Relaxed structures: Fd-3m Gd2Ti2O7(110) on Fd-3m Ge(110)

1 cell of Gd2Ti2O7(110) on 3 of Ge(110), with [1-10] along [1-1-2]; the film is strained by −3.3% and −3.3% in the plane and +2.8% along its normal. The learned potential PET-MAD placed the film on the substrate, for up to three pairs of terminations. DFT then relaxed up to 6 Å on each side of the interface, with the rest of the substrate held and the rest of the film rigid, and the same atoms of each slab alone.

The strained slab of Fd-3m Gd2Ti2O7(110) alone (24 Gd, 84 O and 24 Ti atoms), relaxed in r2SCAN+rVV10:
132
Lattice="4.0008 5.658 0 -8.0016 5.658 0 0 0 35.84" pbc="T T F"
O -5.582 4.66 6.66
O -3.347 7.82 6.66
Gd -3.236 5.371 6.931
Ti -1.648 8.492 7.061
O -3.651 3.084 7.271
O -1.218 6.525 7.271
O -1.605 4.218 8.257
Gd -6.432 5.512 8.645
Gd -4.433 8.337 8.645
O -4.446 10.47 8.616
O 1.313 2.155 8.658
O -4.208 6.059 8.69
O 1.171 6.498 8.662
Ti -2.612 2.7 8.774
Ti -0.51 5.673 8.774
O -2.096 8.809 8.79
O -1.294 2.246 10.192
O -3.631 3.273 10.185
O 0.358 4.582 10.192
O -1.389 6.443 10.186
Ti 0.587 2.668 10.291
Gd 2.53 5.537 10.377
Gd -3.627 5.648 10.741
Ti -1.517 8.399 10.695
O -5.695 4.579 10.926
O -7.279 6.508 10.898
O -3.309 7.955 10.927
O -5.656 8.804 10.9
O 1.607 6.19 12.339
Gd -2.366 2.69 12.364
O -0.097 3.152 12.422
O -2.511 4.859 12.417
Gd -0.418 5.446 12.365
Ti -6.562 5.603 12.417
O -4.867 6.524 12.426
O -0.824 7.91 12.365
Ti -4.564 8.43 12.418
O -4.134 10.249 12.409
O -5.693 4.609 13.9
O -7.316 6.512 13.898
O -3.332 7.936 13.898
O -5.672 8.842 13.902
Ti 0.5 2.729 14.24
Gd -3.505 5.561 14.238
Gd 2.497 5.559 14.24
Ti -1.503 8.39 14.236
O -1.331 2.278 14.58
O -3.673 3.186 14.578
O 0.308 4.606 14.58
O -1.313 6.513 14.579
O 1.139 2.268 16.079
Ti -2.503 2.732 16.078
O -2.157 4.61 16.081
Gd -6.504 5.558 16.08
Ti -0.504 5.561 16.078
O -4.463 6.24 16.08
O 1.147 6.513 16.078
Gd -4.503 8.388 16.08
O -2.142 8.85 16.079
O -4.544 10.54 16.08
O -1.332 2.277 17.579
O -3.672 3.184 17.583
O 0.308 4.609 17.581
O -1.314 6.513 17.579
Ti 0.497 2.732 17.917
Gd -3.504 5.559 17.92
Gd 2.496 5.561 17.919
Ti -1.501 8.387 17.921
O -5.693 4.606 18.261
O -7.315 6.513 18.259
O -3.332 7.936 18.261
O -5.673 8.844 18.259
Gd -2.502 2.73 19.761
O -0.142 3.192 19.76
O -2.544 4.881 19.76
Ti -6.505 5.561 19.759
Gd -0.503 5.558 19.761
O 1.538 6.24 19.761
O -4.854 6.513 19.759
O -0.862 7.926 19.76
Ti -4.504 8.39 19.759
O -4.157 10.268 19.762
O -5.693 4.609 21.262
O -7.316 6.512 21.26
O -3.332 7.936 21.26
O -5.672 8.842 21.264
Ti 0.5 2.729 21.602
Gd -3.505 5.561 21.6
Gd 2.497 5.559 21.601
Ti -1.503 8.39 21.598
O -1.331 2.278 21.941
O -3.673 3.186 21.939
O 0.308 4.606 21.942
O -1.313 6.513 21.94
Ti -2.565 2.772 23.416
O -2.14 4.596 23.423
Gd -6.42 5.439 23.447
Ti -0.561 5.603 23.415
O 1.15 6.514 23.395
Gd -4.36 8.349 23.447
O -2.115 8.824 23.409
O -4.498 10.506 23.391
O 1.204 2.233 23.46
O -4.412 6.201 23.474
O -1.293 2.279 24.876
O -3.65 3.132 24.933
O 0.329 4.571 24.876
O -1.266 6.507 24.935
Gd 2.382 5.643 25.049
Ti 0.491 2.737 25.112
Gd -3.489 5.552 25.44
O -5.623 4.58 25.634
O -7.396 6.422 25.622
O -3.288 7.89 25.631
Ti -1.418 8.327 25.553
O -5.615 8.943 25.623
O -0.111 3.162 27.002
Ti -6.518 5.677 27.045
Ti -4.619 8.367 27.047
Gd -2.441 2.686 27.115
O -2.425 4.797 27.12
Gd -0.439 5.518 27.116
O 1.759 6.083 27.051
O -4.835 6.505 27.174
O -0.675 7.805 27.167
O -3.602 9.876 27.557
O -7.247 6.54 28.537
O -5.674 8.768 28.54
Ti 0.323 2.858 28.726
Gd 2.715 5.414 28.799
O -1.383 2.162 29.104
O 0.408 4.696 29.106
